Relaxed structures: Fm-3m TiN(100) on F-43m BN(100)

8 cells of TiN(100) on 10 of BN(100), with [010] along [02-1]; the film is strained by −4.6% and −4.6% in the plane and +1.7% along its normal. The learned potential PET-MAD placed the film on the substrate, for up to three pairs of terminations. DFT then relaxed up to 6 Å on each side of the interface, with the rest of the substrate held and the rest of the film rigid, and the same atoms of each slab alone.

The interface (80 B, 128 N and 48 Ti atoms), relaxed in r2SCAN+rVV10:
256
Lattice="-2.5531 7.6592 0 -7.6592 -2.5531 0 0 0 40.96" pbc="T T F"
N -5.109 -1.272 6.743
N -7.662 1.281 6.743
N -2.555 1.281 6.743
N -5.109 3.834 6.743
N -2.556 6.387 6.743
B -6.102 -1.276 7.696
B -4.116 -1.275 7.696
B -8.655 1.277 7.696
B -6.669 1.278 7.696
B -3.549 1.277 7.696
B -1.563 1.278 7.696
B -9.222 3.831 7.696
B -6.102 3.83 7.696
B -4.116 3.831 7.696
B -3.549 6.383 7.696
N -6.384 0 8.522
N -3.83 0 8.522
N -1.278 0 8.522
N -8.937 2.553 8.522
N -6.383 2.553 8.522
N -3.831 2.553 8.522
N -1.277 2.553 8.522
N -8.936 5.106 8.522
N -6.384 5.106 8.522
N -3.83 5.106 8.522
B -7.659 -2.532 9.445
B -7.659 -0.02 9.446
B -5.106 0.021 9.445
B -2.553 -0.02 9.446
B -5.106 2.533 9.446
B -7.659 2.574 9.445
B -2.553 2.574 9.445
B -7.659 5.086 9.446
B -5.106 5.127 9.445
B -2.553 5.086 9.446
N -7.66 -1.277 10.336
N -5.107 -1.276 10.326
N -7.66 1.277 10.326
N -5.107 1.276 10.336
N -2.554 1.277 10.326
N -7.66 3.829 10.336
N -5.107 3.83 10.326
N -2.554 3.829 10.336
N -5.107 6.383 10.336
N -2.554 6.383 10.326
B -6.383 -1.276 11.236
B -3.83 -1.276 11.236
B -6.383 1.276 11.236
B -3.83 1.276 11.236
B -1.276 1.277 11.236
B -8.936 3.83 11.236
B -6.383 3.83 11.236
B -3.83 3.83 11.236
B -1.276 3.83 11.236
B -3.83 6.383 11.236
N -6.383 0 12.138
N -3.83 0 12.138
N -1.276 0 12.138
N -8.936 2.553 12.138
N -6.383 2.553 12.138
N -3.83 2.553 12.138
N -1.276 2.553 12.138
N -8.936 5.106 12.138
N -6.383 5.106 12.138
N -3.83 5.106 12.138
B -7.659 0 13.041
B -5.106 0 13.041
B -2.553 0 13.041
B 0 0 13.041
B -7.659 2.553 13.041
B -5.106 2.553 13.041
B -2.553 2.553 13.041
B -7.659 5.106 13.041
B -5.106 5.106 13.041
B -2.553 5.106 13.041
N -7.659 -1.276 13.944
N -5.106 -1.276 13.944
N -7.659 1.276 13.944
N -5.106 1.277 13.944
N -2.553 1.276 13.944
N -7.659 3.83 13.944
N -5.106 3.83 13.944
N -2.553 3.83 13.944
N -5.106 6.383 13.944
N -2.553 6.383 13.944
B -6.383 -1.276 14.846
B -3.83 -1.276 14.846
B -6.383 1.276 14.846
B -3.83 1.276 14.846
B -1.276 1.277 14.846
B -8.936 3.83 14.846
B -6.383 3.83 14.846
B -3.83 3.83 14.846
B -1.276 3.83 14.846
B -3.83 6.383 14.846
N -6.383 0 15.749
N -3.83 0 15.749
N -1.276 0 15.749
N -8.936 2.553 15.749
N -6.383 2.553 15.749
N -3.83 2.553 15.749
N -1.276 2.553 15.749
N -8.936 5.106 15.749
N -6.383 5.106 15.749
N -3.83 5.106 15.749
B -7.659 0 16.652
B -5.106 0 16.652
B -2.553 0 16.652
B 0 0 16.652
B -7.659 2.553 16.652
B -5.106 2.553 16.652
B -2.553 2.553 16.652
B -7.659 5.106 16.652
B -5.106 5.106 16.652
B -2.553 5.106 16.652
N -7.677 -1.273 17.545
N -5.113 -1.273 17.533
N -7.643 3.826 17.544
N -5.105 6.383 17.506
N -2.552 6.379 17.534
N -7.657 1.276 17.578
N -5.117 1.28 17.587
N -2.562 1.286 17.56
N -5.1 3.821 17.559
N -2.546 3.825 17.591
B -6.402 -1.302 18.422
B -3.817 -1.268 18.391
B -8.919 3.853 18.418
B -3.844 6.373 18.394
B -8.907 1.289 18.511
B -6.41 1.265 18.514
B -3.829 1.292 18.493
B -1.303 1.263 18.455
B -6.359 3.842 18.457
B -3.836 3.816 18.495
N -3.812 -0.023 19.324
N -1.304 -0.034 19.304
N -8.933 5.103 19.287
N -6.353 5.141 19.305
N -3.846 5.13 19.328
N -6.404 -0.061 19.382
N -8.916 2.614 19.378
N -3.832 2.552 19.426
N -6.399 2.554 19.463
N -1.259 2.552 19.457
B -2.557 -0.203 20.144
B -5.102 5.318 20.142
B -7.647 -0.422 20.177
B -7.674 2.98 20.174
B -7.645 5.299 20.197
B -2.565 7.47 20.194
B -5.078 -0.196 20.25
B -2.578 5.29 20.251
B -5.11 2.374 20.384
B -2.55 2.726 20.379
N -7.695 -1.535 21.116
N -5.081 1.048 21.133
N -2.58 4.05 21.136
N -7.624 4.09 21.118
N -5.109 6.384 21.114
Ti -3.849 2.549 22.523
Ti -8.957 5.107 22.606
Ti -5.117 0.101 22.808
Ti -1.236 1.279 22.782
Ti -6.459 3.824 22.791
Ti -2.567 4.997 22.811
Ti -5.119 6.381 23.09
N -3.192 0.671 23.238
N -4.498 4.427 23.235
N -6.99 -0.625 23.328
N -5.758 1.982 23.34
N -1.934 3.117 23.343
N -8.36 3.17 23.326
N -7.083 5.74 23.259
N -3.159 7.022 23.26
Ti -7.675 1.271 23.424
Ti -3.201 0.638 25.348
Ti -4.489 4.46 25.346
Ti -7.044 5.738 25.345
N -5.122 6.379 25.301
Ti -3.199 7.02 25.348
Ti -7.017 -0.666 25.406
N -5.114 0.002 25.378
N -7.675 1.273 25.39
N -1.286 1.268 25.388
Ti -5.731 1.931 25.408
N -3.845 2.549 25.447
Ti -8.332 3.211 25.406
Ti -1.96 3.167 25.409
N -6.404 3.83 25.386
N -8.951 5.102 25.431
N -2.577 5.096 25.378
Ti -7.675 1.272 27.467
Ti -3.846 2.549 27.55
Ti -8.952 5.102 27.546
Ti -5.122 6.379 27.47
N -7.033 -0.645 27.617
Ti -5.114 -0.004 27.552
N -3.206 0.636 27.599
Ti -1.292 1.266 27.553
N -5.757 1.913 27.619
N -8.317 3.19 27.617
N -1.934 3.185 27.62
Ti -6.4 3.832 27.553
N -4.485 4.463 27.599
Ti -2.577 5.103 27.552
N -7.037 5.741 27.598
N -3.207 7.016 27.598
N -5.122 -0.005 29.744
N -7.675 1.272 29.744
N -1.292 1.272 29.744
N -3.845 2.548 29.744
N -6.399 3.825 29.744
N -8.951 5.101 29.744
N -2.569 5.101 29.744
N -5.122 6.378 29.744
Ti -7.037 -0.642 29.772
Ti -3.208 0.635 29.772
Ti -5.761 1.911 29.772
Ti -8.314 3.188 29.772
Ti -1.931 3.188 29.772
Ti -4.484 4.464 29.772
Ti -7.037 5.741 29.772
Ti -3.208 7.018 29.772
N -7.039 -0.644 31.904
Ti -5.125 -0.005 31.886
N -3.209 0.632 31.904
Ti -7.678 1.271 31.886
Ti -1.296 1.271 31.886
N -5.762 1.909 31.904
Ti -3.849 2.548 31.886
N -8.315 3.186 31.904
N -1.933 3.186 31.904
Ti -6.402 3.824 31.886
N -4.486 4.462 31.904
Ti -8.955 5.101 31.886
Ti -2.572 5.101 31.886
N -7.039 5.739 31.904
Ti -5.125 6.377 31.886
N -3.209 7.015 31.904
Ti -7.039 -0.643 33.93
Ti -3.209 0.634 33.93
Ti -5.762 1.91 33.93
Ti -8.315 3.187 33.93
Ti -1.933 3.187 33.93
Ti -4.486 4.463 33.93
Ti -7.039 5.74 33.93
Ti -3.209 7.016 33.93
N -5.124 -0.004 34.167
N -7.677 1.273 34.167
N -1.294 1.273 34.167
N -3.847 2.549 34.167
N -6.4 3.826 34.167
N -8.953 5.102 34.167
N -2.571 5.102 34.167
N -5.124 6.379 34.167

The strained slab of Fm-3m TiN(100) alone (48 N and 48 Ti atoms), relaxed in r2SCAN+rVV10:
96
Lattice="-2.5531 7.6592 0 -7.6592 -2.5531 0 0 0 24" pbc="T T F"
N -7.589 -1.06 6.459
N -3.759 0.216 6.459
N -6.312 1.493 6.459
N -8.866 2.769 6.459
N -2.483 2.769 6.459
N -5.036 4.046 6.459
N -7.589 5.322 6.459
N -3.76 6.599 6.459
Ti -5.674 -0.422 6.64
Ti -8.227 0.855 6.64
Ti -1.845 0.855 6.64
Ti -4.398 2.131 6.64
Ti -6.951 3.408 6.64
Ti -9.504 4.684 6.64
Ti -3.121 4.684 6.64
Ti -5.674 5.961 6.64
Ti -7.589 -1.06 8.678
N -5.674 -0.422 8.733
Ti -3.76 0.217 8.678
N -8.227 0.855 8.733
N -1.845 0.855 8.733
Ti -6.313 1.493 8.678
N -4.398 2.131 8.733
Ti -8.866 2.77 8.678
Ti -2.483 2.77 8.679
N -6.951 3.408 8.733
Ti -5.036 4.046 8.679
N -9.504 4.685 8.733
N -3.121 4.684 8.733
Ti -7.589 5.323 8.679
N -5.674 5.961 8.733
Ti -3.759 6.599 8.678
N -7.589 -1.06 10.884
Ti -5.674 -0.422 10.929
N -3.76 0.217 10.884
Ti -8.227 0.854 10.929
Ti -1.845 0.855 10.929
N -6.313 1.493 10.884
Ti -4.398 2.131 10.929
N -8.866 2.77 10.884
N -2.483 2.77 10.884
Ti -6.951 3.408 10.929
N -5.036 4.046 10.884
Ti -9.504 4.684 10.929
Ti -3.121 4.684 10.929
N -7.589 5.323 10.884
Ti -5.674 5.961 10.929
N -3.76 6.599 10.884
Ti -7.589 -1.06 13.091
N -5.674 -0.423 13.063
Ti -3.76 0.217 13.091
N -8.227 0.853 13.063
N -1.844 0.853 13.063
Ti -6.313 1.493 13.091
N -4.397 2.13 13.063
Ti -8.866 2.77 13.091
Ti -2.483 2.77 13.091
N -6.95 3.406 13.063
Ti -5.036 4.046 13.091
N -9.503 4.683 13.063
N -3.121 4.683 13.063
Ti -7.589 5.323 13.091
N -5.674 5.96 13.063
Ti -3.76 6.599 13.091
N -7.59 -1.062 15.223
Ti -5.677 -0.424 15.205
N -3.761 0.214 15.223
Ti -8.23 0.853 15.205
Ti -1.847 0.853 15.205
N -6.314 1.491 15.223
Ti -4.401 2.13 15.205
N -8.867 2.767 15.223
N -2.484 2.767 15.223
Ti -6.954 3.406 15.205
N -5.037 4.044 15.223
Ti -9.507 4.683 15.205
Ti -3.124 4.683 15.205
N -7.59 5.32 15.223
Ti -5.677 5.959 15.205
N -3.761 6.597 15.223
Ti -7.591 -1.061 17.248
Ti -3.761 0.215 17.248
Ti -6.314 1.492 17.248
Ti -8.867 2.768 17.248
Ti -2.485 2.768 17.248
Ti -5.038 4.045 17.248
Ti -7.591 5.321 17.248
Ti -3.761 6.598 17.248
N -5.676 -0.422 17.486
N -8.229 0.855 17.486
N -1.846 0.855 17.486
N -4.399 2.131 17.486
N -6.952 3.408 17.486
N -9.505 4.684 17.486
N -3.123 4.684 17.486
N -5.676 5.961 17.486

The interface (80 B, 128 N and 48 Ti atoms), relaxed in r2SCAN+rVV10:
256
Lattice="-2.5531 7.6592 0 -7.6592 -2.5531 0 0 0 40.32" pbc="T T F"
B -5.109 0.002 6.811
B -0.003 0.002 6.811
B -7.662 2.555 6.811
B -2.556 2.555 6.811
B -5.109 5.108 6.811
N -7.661 -1.284 7.194
N -5.107 -1.267 7.192
N -7.66 1.286 7.192
N -5.107 1.27 7.194
N -2.554 1.286 7.192
N -7.661 3.823 7.194
N -5.107 3.839 7.192
N -2.554 3.823 7.194
N -5.107 6.376 7.194
N -2.554 6.392 7.192
B -6.383 -1.276 8.099
B -3.828 -1.276 8.099
B -6.382 1.277 8.099
B -3.83 1.277 8.099
B -1.276 1.277 8.099
B -8.935 3.831 8.099
B -6.383 3.83 8.099
B -3.828 3.83 8.099
B -1.277 3.83 8.099
B -3.83 6.383 8.099
N -6.395 0 9.006
N -3.817 0 9.007
N -1.289 0 9.006
N -8.948 2.553 9.006
N -6.37 2.553 9.007
N -3.842 2.553 9.006
N -1.264 2.553 9.007
N -8.923 5.106 9.007
N -6.395 5.106 9.006
N -3.817 5.106 9.007
B -7.658 0.001 9.913
B -5.106 0 9.913
B -2.552 0.001 9.913
B 0 0 9.913
B -7.659 2.553 9.913
B -5.105 2.554 9.913
B -2.553 2.553 9.913
B -7.658 5.107 9.913
B -5.106 5.106 9.913
B -2.552 5.107 9.913
N -7.659 -1.276 10.803
N -5.106 -1.276 10.803
N -7.659 1.276 10.803
N -5.106 1.277 10.803
N -2.553 1.276 10.803
N -7.659 3.83 10.803
N -5.106 3.83 10.803
N -2.553 3.83 10.803
N -5.106 6.383 10.803
N -2.553 6.383 10.803
B -6.383 -1.276 11.705
B -3.83 -1.276 11.705
B -6.383 1.276 11.705
B -3.83 1.276 11.705
B -1.276 1.277 11.705
B -8.936 3.83 11.705
B -6.383 3.83 11.705
B -3.83 3.83 11.705
B -1.276 3.83 11.705
B -3.83 6.383 11.705
N -6.383 0 12.608
N -3.83 0 12.608
N -1.276 0 12.608
N -8.936 2.553 12.608
N -6.383 2.553 12.608
N -3.83 2.553 12.608
N -1.276 2.553 12.608
N -8.936 5.106 12.608
N -6.383 5.106 12.608
N -3.83 5.106 12.608
B -7.659 0 13.511
B -5.106 0 13.511
B -2.553 0 13.511
B 0 0 13.511
B -7.659 2.553 13.511
B -5.106 2.553 13.511
B -2.553 2.553 13.511
B -7.659 5.106 13.511
B -5.106 5.106 13.511
B -2.553 5.106 13.511
N -7.659 -1.276 14.413
N -5.106 -1.276 14.413
N -7.659 1.276 14.413
N -5.106 1.277 14.413
N -2.553 1.276 14.413
N -7.659 3.83 14.413
N -5.106 3.83 14.413
N -2.553 3.83 14.413
N -5.106 6.383 14.413
N -2.553 6.383 14.413
B -6.383 -1.276 15.316
B -3.83 -1.276 15.316
B -6.383 1.276 15.316
B -3.83 1.276 15.316
B -1.276 1.277 15.316
B -8.936 3.83 15.316
B -6.383 3.83 15.316
B -3.83 3.83 15.316
B -1.276 3.83 15.316
B -3.83 6.383 15.316
N -6.383 0 16.219
N -3.83 0 16.219
N -1.276 0 16.219
N -8.936 2.553 16.219
N -6.383 2.553 16.219
N -3.83 2.553 16.219
N -1.276 2.553 16.219
N -8.936 5.106 16.219
N -6.383 5.106 16.219
N -3.83 5.106 16.219
B -7.659 -0.008 17.126
B -5.106 0 17.114
B -2.553 0.008 17.126
B -0.004 0.002 17.122
B -7.658 2.549 17.118
B -5.106 2.55 17.115
B -2.549 2.551 17.122
B -7.66 5.108 17.116
B -5.108 5.112 17.118
B -2.553 5.107 17.123
N -7.663 -1.295 18.018
N -5.112 -1.272 18.006
N -7.653 1.287 18.026
N -5.099 1.273 18.007
N -2.55 1.295 18.019
N -7.659 3.815 18.022
N -5.107 3.843 18.02
N -2.547 3.83 18.032
N -5.111 6.374 18.026
N -2.558 6.382 18.034
B -6.385 -1.304 18.932
B -3.871 -1.261 18.918
B -6.34 1.26 18.918
B -3.825 1.304 18.935
B -1.276 1.275 18.947
B -8.949 3.838 18.94
B -6.383 3.829 18.903
B -3.821 3.821 18.932
B -1.273 3.819 18.941
B -3.831 6.389 18.942
N -6.385 -0.036 19.797
N -3.827 0.036 19.802
N -1.33 0.013 19.831
N -6.314 2.535 19.822
N -1.222 2.538 19.829
N -3.845 2.571 19.811
N -8.917 5.093 19.811
N -6.449 5.123 19.823
N -8.942 2.553 19.876
N -3.828 5.108 19.868
B -2.59 -0.166 20.355
B -7.62 0.162 20.353
B -5.043 2.73 20.529
B -7.721 4.922 20.527
B -2.557 5.059 20.469
Ti -7.195 2.376 21.635
Ti -5.557 5.268 21.63
N -5.133 3.183 21.936
N -7.629 4.453 21.929
Ti -4.43 1.214 22.55
Ti -9.569 3.791 22.508
Ti -3.173 3.842 22.457
N -7.635 -1.914 22.596
Ti -5.764 -1.246 22.561
N -3.834 -0.713 22.611
Ti -8.323 -0.002 22.569
Ti -1.867 -0.023 22.56
N -6.36 0.684 22.611
N -8.877 1.903 22.641
N -2.558 1.887 22.591
N -3.861 5.731 22.63
N -5.731 -1.294 24.636
N -4.462 1.269 24.63
N -9.555 3.816 24.617
N -3.193 3.815 24.61
Ti -3.823 -0.69 24.669
N -8.285 -0.01 24.693
N -1.908 -0.018 24.689
Ti -6.369 0.665 24.669
Ti -8.904 1.92 24.687
N -7.007 2.56 24.745
N -5.74 5.073 24.746
Ti -3.846 5.706 24.687
Ti -7.636 -1.933 24.754
Ti -2.56 1.909 24.754
Ti -5.133 3.191 24.863
Ti -7.611 4.441 24.866
Ti -5.745 -1.288 26.808
Ti -8.292 -0.015 26.831
Ti -1.902 -0.011 26.832
Ti -4.449 1.262 26.803
Ti -9.572 3.816 26.815
Ti -3.176 3.816 26.824
N -7.651 -1.927 26.921
N -3.822 -0.651 26.917
N -6.372 0.625 26.917
N -8.927 1.903 26.927
N -2.544 1.901 26.921
Ti -7.018 2.535 26.902
N -5.095 3.175 26.925
N -7.653 4.458 26.925
Ti -5.728 5.099 26.901
N -3.82 5.73 26.926
N -5.735 -1.29 29.046
N -8.288 -0.014 29.046
N -1.905 -0.014 29.046
N -4.458 1.263 29.046
N -7.011 2.539 29.046
N -9.565 3.816 29.046
N -3.182 3.816 29.046
N -5.735 5.092 29.046
Ti -7.65 -1.927 29.074
Ti -3.821 -0.651 29.074
Ti -6.374 0.626 29.074
Ti -8.927 1.902 29.074
Ti -2.544 1.902 29.074
Ti -5.097 3.179 29.074
Ti -7.65 4.455 29.074
Ti -3.821 5.732 29.074
N -7.651 -1.93 31.206
Ti -5.738 -1.291 31.188
N -3.822 -0.653 31.206
Ti -8.291 -0.014 31.188
Ti -1.908 -0.014 31.188
N -6.375 0.623 31.206
Ti -4.462 1.262 31.188
N -8.928 1.9 31.206
N -2.545 1.9 31.206
Ti -7.015 2.539 31.188
N -5.098 3.177 31.206
Ti -9.568 3.815 31.188
Ti -3.185 3.815 31.188
N -7.651 4.453 31.206
Ti -5.738 5.092 31.188
N -3.822 5.729 31.206
Ti -7.652 -1.928 33.231
Ti -3.822 -0.652 33.231
Ti -6.375 0.625 33.231
Ti -8.928 1.901 33.231
Ti -2.546 1.901 33.231
Ti -5.099 3.178 33.231
Ti -7.652 4.454 33.231
Ti -3.822 5.731 33.231
N -5.737 -1.289 33.469
N -8.29 -0.013 33.469
N -1.907 -0.013 33.469
N -4.46 1.264 33.469
N -7.013 2.54 33.469
N -9.566 3.817 33.469
N -3.184 3.817 33.469
N -5.737 5.093 33.469
